Relaxed structures from a DFT study of interstitial C near the interface of SiO2 on 4H-SiC(1-100)

They can include metastable forms and reference structures, such as a clean host or a free molecule. Learned potentials proposed many of the starting structures, and made any amorphous part.

A periodic cell (C161H8O138Si224, charge +1, net moment 1 μB), relaxed in HSE06:
531
Lattice="12.3112 10.0772 0 -12.3112 10.0772 0 -0.1149 0.7693 25.09" pbc="T T T"
Si -4.685 5.167 0.195
Si 4.53 5.279 0.186
C -4.544 7.071 0.204
C 7.773 7.07 0.208
C -7.702 7.193 0.165
C 4.612 7.192 0.167
H -9.278 10.027 0.188
H 3.043 10.024 0.18
Si -4.679 15.242 0.203
Si 4.531 15.359 0.186
Si 1.481 5.291 0.325
C 1.494 7.181 0.251
Si 1.483 15.366 0.324
C 1.491 17.256 0.252
Si -1.563 5.142 0.368
C -1.567 7.034 0.38
Si -1.559 15.221 0.374
C -1.562 17.113 0.39
Si 3.026 2.784 1.132
C -3.16 4.539 1.143
Si -9.254 7.76 1.139
Si -6.144 7.771 1.06
Si 3.061 7.76 1.138
Si 6.172 7.77 1.06
Si -6.217 12.768 1.147
Si 3.032 12.862 1.125
C -3.156 14.617 1.148
C -6.234 14.654 1.061
C 6.077 14.654 1.062
Si -0.016 2.644 1.171
Si -3.127 2.694 1.243
C -0.01 4.532 1.186
C 3.036 4.676 1.195
Si -3.097 7.755 1.207
Si -0.029 7.757 1.192
Si 9.217 7.755 1.214
C -9.269 9.628 1.211
C -0.076 9.636 1.204
C 3.047 9.628 1.205
C -6.145 9.654 1.172
C -3.121 9.651 1.192
C 6.172 9.654 1.173
C 9.193 9.651 1.2
Si -0.014 12.724 1.166
Si -3.127 12.772 1.237
Si 6.1 12.769 1.15
C -0.006 14.61 1.189
C 3.038 14.754 1.194
Si -0.026 17.834 1.202
C -0.076 19.711 1.213
C 1.529 2.085 2.042
Si -7.72 10.279 2.03
Si 1.501 10.27 2.041
Si 4.597 10.279 2.026
C -7.762 12.178 2.012
C 1.533 12.163 2.032
C 4.553 12.178 2.01
C -1.568 2.078 2.086
Si -10.812 10.269 2.054
Si -4.649 10.266 2.096
Si -1.59 10.261 2.098
Si 7.665 10.266 2.104
Si 10.723 10.261 2.111
C -4.681 12.162 2.072
C -1.567 12.155 2.077
C 7.633 12.162 2.083
Si -6.202 5.217 2.88
Si -3.135 5.21 2.924
Si 6.107 5.217 2.879
C -6.165 7.116 2.86
C -0.028 7.098 2.95
C 3.053 7.137 2.925
C 6.15 7.116 2.86
Si -3.134 15.288 2.926
C 3.052 17.215 2.928
Si -0.031 5.197 2.955
Si 3.042 5.25 2.954
C -3.109 7.105 2.957
Si -0.028 15.276 2.957
Si 3.045 15.328 2.954
C -3.106 17.184 2.964
C -0.026 17.176 2.96
Si -1.573 2.701 3.843
Si 1.509 2.704 3.821
C -4.671 4.593 3.811
C -1.588 4.588 3.823
C 1.508 4.594 3.847
C 4.582 4.599 3.809
Si -4.653 7.733 3.815
Si -1.569 7.729 3.836
Si 1.511 7.745 3.822
Si 7.66 7.735 3.82
Si -7.71 7.752 3.787
Si 4.604 7.751 3.782
C -10.815 9.633 3.833
C -7.721 9.639 3.812
C 1.499 9.633 3.818
C 4.596 9.639 3.805
Si -7.746 12.785 3.8
Si -4.669 12.783 3.826
Si -1.574 12.78 3.832
Si 1.514 12.784 3.811
Si 4.571 12.787 3.798
Si 7.648 12.782 3.839
C -4.673 14.671 3.807
C -1.586 14.667 3.822
C 1.512 14.672 3.847
C 4.585 14.677 3.811
Si -1.567 17.808 3.847
Si 1.512 17.823 3.833
C -4.65 9.621 3.851
C -1.582 9.618 3.852
C 7.665 9.623 3.86
C 10.732 9.619 3.868
Si -0.036 0.183 4.73
C -0.034 2.079 4.717
Si -9.268 10.26 4.704
Si -6.194 10.263 4.71
Si -3.116 10.257 4.726
Si -0.037 10.261 4.704
Si 3.048 10.261 4.685
Si 6.119 10.264 4.712
Si 9.199 10.258 4.744
C -9.272 12.156 4.704
C -6.206 12.157 4.692
C -3.121 12.155 4.705
C -0.03 12.158 4.702
C 3.043 12.157 4.695
C 6.106 12.157 4.7
C 9.196 12.155 4.727
Si -4.66 5.224 5.59
Si -1.584 5.221 5.597
Si 1.497 5.223 5.616
Si 4.579 5.225 5.582
C -7.72 7.123 5.577
C -4.654 7.115 5.595
C -1.576 7.112 5.608
C 1.504 7.118 5.605
C 4.592 7.122 5.571
C 7.657 7.119 5.599
Si -4.665 15.304 5.585
Si -1.584 15.303 5.595
Si 1.501 15.304 5.616
Si 4.584 15.305 5.584
C -1.575 17.192 5.619
C 1.505 17.197 5.617
Si -0.044 2.703 6.486
C -3.116 4.592 6.487
C -0.053 4.593 6.498
C 3.042 4.593 6.495
Si -6.187 7.744 6.476
Si -3.115 7.738 6.486
Si -0.042 7.739 6.487
Si 3.052 7.739 6.468
Si 6.121 7.745 6.476
C -9.273 9.629 6.485
C -6.19 9.631 6.484
C -3.113 9.627 6.495
C -0.043 9.629 6.475
C 3.043 9.629 6.46
C 6.119 9.633 6.488
C 9.201 9.632 6.516
Si -9.28 12.779 6.471
Si -6.201 12.781 6.455
Si -3.123 12.784 6.467
Si -0.043 12.786 6.467
Si 3.038 12.786 6.459
Si 6.114 12.782 6.464
Si 9.201 12.78 6.497
C -6.204 14.67 6.466
C -3.12 14.673 6.477
C -0.051 14.673 6.494
C 3.047 14.674 6.494
C 6.111 14.668 6.472
Si -3.115 17.822 6.496
Si -0.041 17.819 6.505
Si 3.053 17.819 6.485
C -0.041 19.706 6.506
Si 1.499 10.263 7.323
Si 4.573 10.264 7.344
C -7.735 12.155 7.329
C -4.661 12.156 7.342
C 1.495 12.156 7.342
C 4.572 12.156 7.334
C -1.57 2.087 7.404
C 1.486 2.075 7.36
Si -10.814 10.258 7.379
Si -7.732 10.258 7.357
Si -4.651 10.263 7.364
Si -1.575 10.266 7.36
Si 7.657 10.264 7.377
Si 10.741 10.264 7.404
C -1.584 12.162 7.353
C 7.652 12.157 7.359
Si -6.207 15.304 8.23
Si 6.113 15.302 8.238
Si -3.114 5.224 8.264
Si -0.063 5.22 8.277
Si 3.04 5.219 8.276
C -6.177 7.115 8.25
C -3.112 7.117 8.267
C -0.052 7.115 8.272
C 3.051 7.115 8.257
C 6.123 7.12 8.251
Si -3.122 15.311 8.252
Si -0.063 15.304 8.271
Si 3.046 15.302 8.276
C -3.119 17.202 8.275
C -0.052 17.194 8.29
C 3.054 17.193 8.273
Si 1.474 2.689 9.126
C -4.666 4.594 9.103
C 1.474 4.581 9.144
Si -4.645 7.746 9.15
Si 1.501 7.735 9.115
Si 4.597 7.733 9.142
C -7.723 9.61 9.126
C -4.637 9.631 9.14
C -1.572 9.627 9.145
C 1.488 9.628 9.09
C 4.567 9.618 9.123
Si -7.734 12.783 9.078
Si -4.669 12.786 9.103
Si -1.603 12.797 9.118
Si 1.481 12.786 9.102
Si 4.575 12.79 9.085
Si 7.652 12.785 9.123
C -4.672 14.674 9.087
C 1.479 14.665 9.137
Si -1.569 2.711 9.191
C -1.595 4.607 9.218
C 4.592 4.601 9.169
Si -7.7 7.726 9.151
Si -1.59 7.739 9.168
Si 7.654 7.751 9.155
C -10.821 9.624 9.161
C 7.654 9.637 9.155
C 10.742 9.633 9.186
C -1.602 14.682 9.192
C 4.595 14.672 9.172
Si -1.594 17.82 9.189
Si 1.502 17.814 9.151
Si 3.019 10.26 9.937
C -9.271 12.122 9.912
C -6.215 12.146 9.948
C 3.037 12.14 9.946
Si -9.26 10.223 10.009
Si -6.189 10.262 9.987
Si -3.099 10.275 10.024
Si -0.034 10.286 9.962
Si 6.097 10.268 9.994
Si 9.198 10.273 10.049
C 6.089 12.148 9.958
C -3.133 12.156 9.991
C -0.067 12.169 9.989
C 9.184 12.157 10.022
C -0.025 2.093 10.117
Si -0.034 20.339 10.093
Si -4.67 5.235 10.848
Si -4.683 15.315 10.83
Si 1.465 5.22 10.906
C -7.657 7.097 10.947
C -4.63 7.135 10.938
C 1.502 7.108 10.887
C 4.613 7.15 10.944
C 7.648 7.138 10.939
Si 1.474 15.289 10.906
C 1.508 17.183 10.923
Si 4.62 5.234 10.979
Si -1.6 5.263 11.024
C -1.588 7.172 10.988
Si -1.607 15.312 11.003
Si 4.634 15.275 10.985
C -1.612 17.209 11.002
Si -9.287 12.774 11.608
C 3.015 4.591 11.738
Si 3.018 12.725 11.702
Si -6.26 12.758 11.695
Si 6.07 12.755 11.702
C -3.2 4.571 11.794
Si 3.026 7.713 11.767
Si -6.134 7.8 11.839
Si 0.006 7.761 11.777
Si 6.137 7.812 11.84
C -9.241 9.563 11.792
C 2.827 9.644 11.791
C -6.163 9.675 11.755
C -3.044 9.698 11.818
C 0.149 9.661 11.826
C 6.047 9.686 11.767
C 9.186 9.689 11.835
Si -3.13 12.761 11.757
Si -0.081 12.75 11.78
Si 9.204 12.763 11.791
C -6.122 14.634 11.839
C -3.207 14.638 11.765
C 3.001 14.613 11.757
Si -0.034 17.815 11.812
Si 3.092 17.766 11.772
Si -0.022 2.749 11.934
C -0.059 4.654 11.937
Si -3.129 7.823 11.864
C 6.2 14.623 11.859
C -0.042 14.653 11.903
Si -3.161 17.889 11.873
C -0.029 19.685 11.892
C 1.487 10.303 12.031
C 1.473 11.742 12.334
Si -7.718 10.281 12.644
Si 4.48 10.299 12.648
C -7.804 12.173 12.58
C -4.721 12.204 12.611
C 7.597 12.197 12.622
C -1.587 2.079 12.716
C 1.61 2.05 12.66
Si -10.746 10.218 12.693
Si -4.644 10.34 12.65
Si 7.603 10.333 12.663
C -1.596 12.154 12.666
C 4.527 12.181 12.657
Si -1.49 10.299 12.763
Si 10.744 10.28 12.793
O -3.628 4.95 13.149
O -3.625 15.022 13.116
O 3.208 6.949 13.219
O 3.218 16.985 13.223
O -0.04 7.132 13.287
O -0.042 17.108 13.294
Si 2.964 5.344 13.438
Si 2.988 15.39 13.439
O -5.903 7.51 13.47
O 6.362 7.52 13.466
O -3.32 7.581 13.495
Si -5.167 14.529 13.496
Si 7.147 14.523 13.532
O -3.363 17.646 13.503
Si 0.074 5.533 13.619
Si 0.088 15.514 13.601
H -1.659 2.464 13.742
H -1.605 12.588 13.674
O 2.128 2.523 13.939
O -4.997 12.918 13.85
O 7.31 12.906 13.856
H -7.673 9.833 14.05
H 4.46 9.762 14.022
Si -8.545 12.871 14.117
O 1.549 5.244 14.193
O -10.566 9.717 14.221
O -4.668 9.746 14.166
O 7.572 9.736 14.177
Si 1.448 11.518 14.23
O 1.567 15.188 14.169
O 3.989 4.423 14.302
Si -4.628 8.121 14.329
Si 7.643 8.111 14.334
O -1.364 9.783 14.316
Si 4.12 12.925 14.3
O 4.094 14.562 14.285
O 10.818 9.806 14.359
O 1.811 9.967 14.546
O 2.582 12.526 14.7
O -0.919 5.173 14.838
O -0.903 15.138 14.815
O -5.707 15.212 14.817
O 6.582 15.125 14.883
O -8.069 12.2 15.479
O 4.905 12.423 15.594
O 2.847 17.846 15.749
Si 1.799 19.095 15.674
O 2.897 7.808 15.786
O -4.61 7.874 15.923
O 7.677 7.852 15.926
Si 1.829 9.023 15.884
Si -1.058 9.407 15.879
Si -1.099 19.51 15.893
O 0.298 8.505 16.027
O 0.269 18.628 15.972
Si -0.882 4.743 16.402
Si -0.885 14.773 16.395
Si -6.128 15.25 16.372
Si 6.218 15.318 16.448
O -1.235 3.166 16.47
O 5.167 6.435 16.527
O -7.118 6.5 16.484
O -1.243 13.198 16.497
O -2.315 8.733 16.592
O -2.324 18.787 16.628
O -9.984 10.124 16.745
O -0.696 10.729 16.711
O 11.546 10.753 16.74
Si -8.259 7.573 16.837
Si 4.09 7.567 16.886
Si -8.04 12.941 16.919
O 2.339 10.039 17.047
O -6.748 13.882 16.968
O 3.036 3.88 17.116
O 0.573 4.961 17.107
O -4.645 5.343 17.077
O -7.637 9.073 17.089
O 4.737 9.061 17.145
Si 4.463 13.004 17.055
O 3.101 13.88 17.105
O 0.585 14.989 17.083
O -4.737 15.317 17.132
O -1.999 5.535 17.235
Si -3.763 8.397 17.242
Si 8.53 8.372 17.243
O -2.043 15.569 17.171
O 5.61 14.093 17.331
Si -0.566 2.07 17.455
Si -0.536 12.115 17.462
O 0.986 2.45 17.697
Si -8.679 10.183 17.717
O 1.02 12.498 17.657
Si 1.607 3.939 17.839
Si 1.655 13.983 17.805
Si 3.746 10.163 17.866
O -8.072 11.671 17.924
Si -3.402 5.588 18.029
O 7.797 9.647 17.977
O -4.491 9.674 17.971
O 4.331 11.668 17.965
Si -3.437 15.618 17.997
O 3.309 17.218 18.213
O -3.589 7.194 18.349
O 3.306 7.182 18.25
O -3.625 17.219 18.322
O -1.229 2.138 18.916
O -1.176 12.159 18.926
O -3.441 4.401 19.148
O -3.41 14.455 19.141
O -9.084 9.63 19.184
O 1.858 4.335 19.381
O 3.447 9.63 19.36
O 1.882 14.384 19.352
Si -4.266 10.225 19.516
Si 8.027 10.215 19.515
Si 3.422 8.023 19.634
Si -8.943 8.053 19.554
O -2.696 9.814 19.65
O 9.595 9.801 19.651
O -4.394 11.883 19.793
O 7.896 11.879 19.783
O 4.874 7.651 20.213
O -7.47 7.806 20.154
Si -3.716 13.343 20.313
Si 8.562 13.349 20.308
O -0.587 8.184 20.357
O -0.59 18.263 20.353
Si -1.012 2.18 20.52
O 2.112 7.671 20.476
O -5.276 9.334 20.477
O 7.014 9.321 20.475
Si -0.975 12.238 20.531
O 2.108 17.734 20.453
Si -1.615 9.388 20.77
Si 1.259 14.426 20.845
Si -1.621 19.467 20.761
Si 1.235 4.352 20.87
O 0.212 3.109 21.002
O 0.441 5.763 21.037
O 0.251 13.171 20.993
O 0.449 15.83 21.003
O -2.389 2.823 21.063
Si 0.644 7.37 21.072
Si -6.184 8.092 21.081
Si 6.154 8.06 21.107
O -0.752 10.731 21.083
O 11.538 10.745 21.055
O -2.351 12.893 21.057
Si 0.643 17.44 21.055
O -5.368 6.698 21.257
O 7.011 6.698 21.29
O -4.475 14.267 21.446
O 7.789 14.272 21.435
O 2.465 14.243 21.943
O 2.447 4.15 21.956
O -2.611 8.969 21.96
O 9.709 8.964 21.964
Si -4.509 5.656 22.172
Si -4.457 15.72 22.194
O -3.068 6.427 22.365
O -3.018 16.491 22.397
O -6.816 8.368 22.537
O 0.64 7.9 22.584
O 5.512 8.365 22.552
O 0.646 17.961 22.573
Si -2.927 7.889 23.084
O -9.376 8.975 23.139
O 2.944 8.973 23.138
Si -2.903 17.965 23.094
Si 2.745 4.51 23.505
Si 2.751 14.593 23.497
Si -7.837 8.938 23.626
Si 4.482 8.937 23.631
O -4.996 5.471 23.721
Si 1.413 8.795 23.661
O -11.556 10.292 23.702
O 0.767 10.302 23.704
O -4.969 15.533 23.732
Si 1.405 18.863 23.657
O 4.093 5.421 23.77
O -7.35 10.501 23.758
O 4.965 10.502 23.762
O 4.096 15.504 23.767
O 1.459 5.419 23.919
O -4.3 8.238 23.924
O 8.03 8.232 23.929
O -1.822 10.946 23.911
O 10.489 10.945 23.916
O -4.668 10.979 23.878
O 7.648 10.973 23.882
O 1.461 15.494 23.917
H -1.628 5.495 24.048
O -1.657 8.112 24.068
H -1.618 15.571 24.056
O -1.636 18.201 24.08
Si -0.333 1.03 24.584
O 2.857 3.264 24.579
Si -0.332 11.112 24.578
Si -6.143 11.198 24.57
Si 6.175 11.197 24.572
Si -3.245 11.284 24.618
Si 9.068 11.282 24.625
O 2.865 13.346 24.57
O -0.095 2.646 24.787
O -0.094 12.728 24.779
O -6.356 12.804 24.76
O 5.966 12.804 24.764
O -3.233 12.904 24.828
O 9.077 12.901 24.835
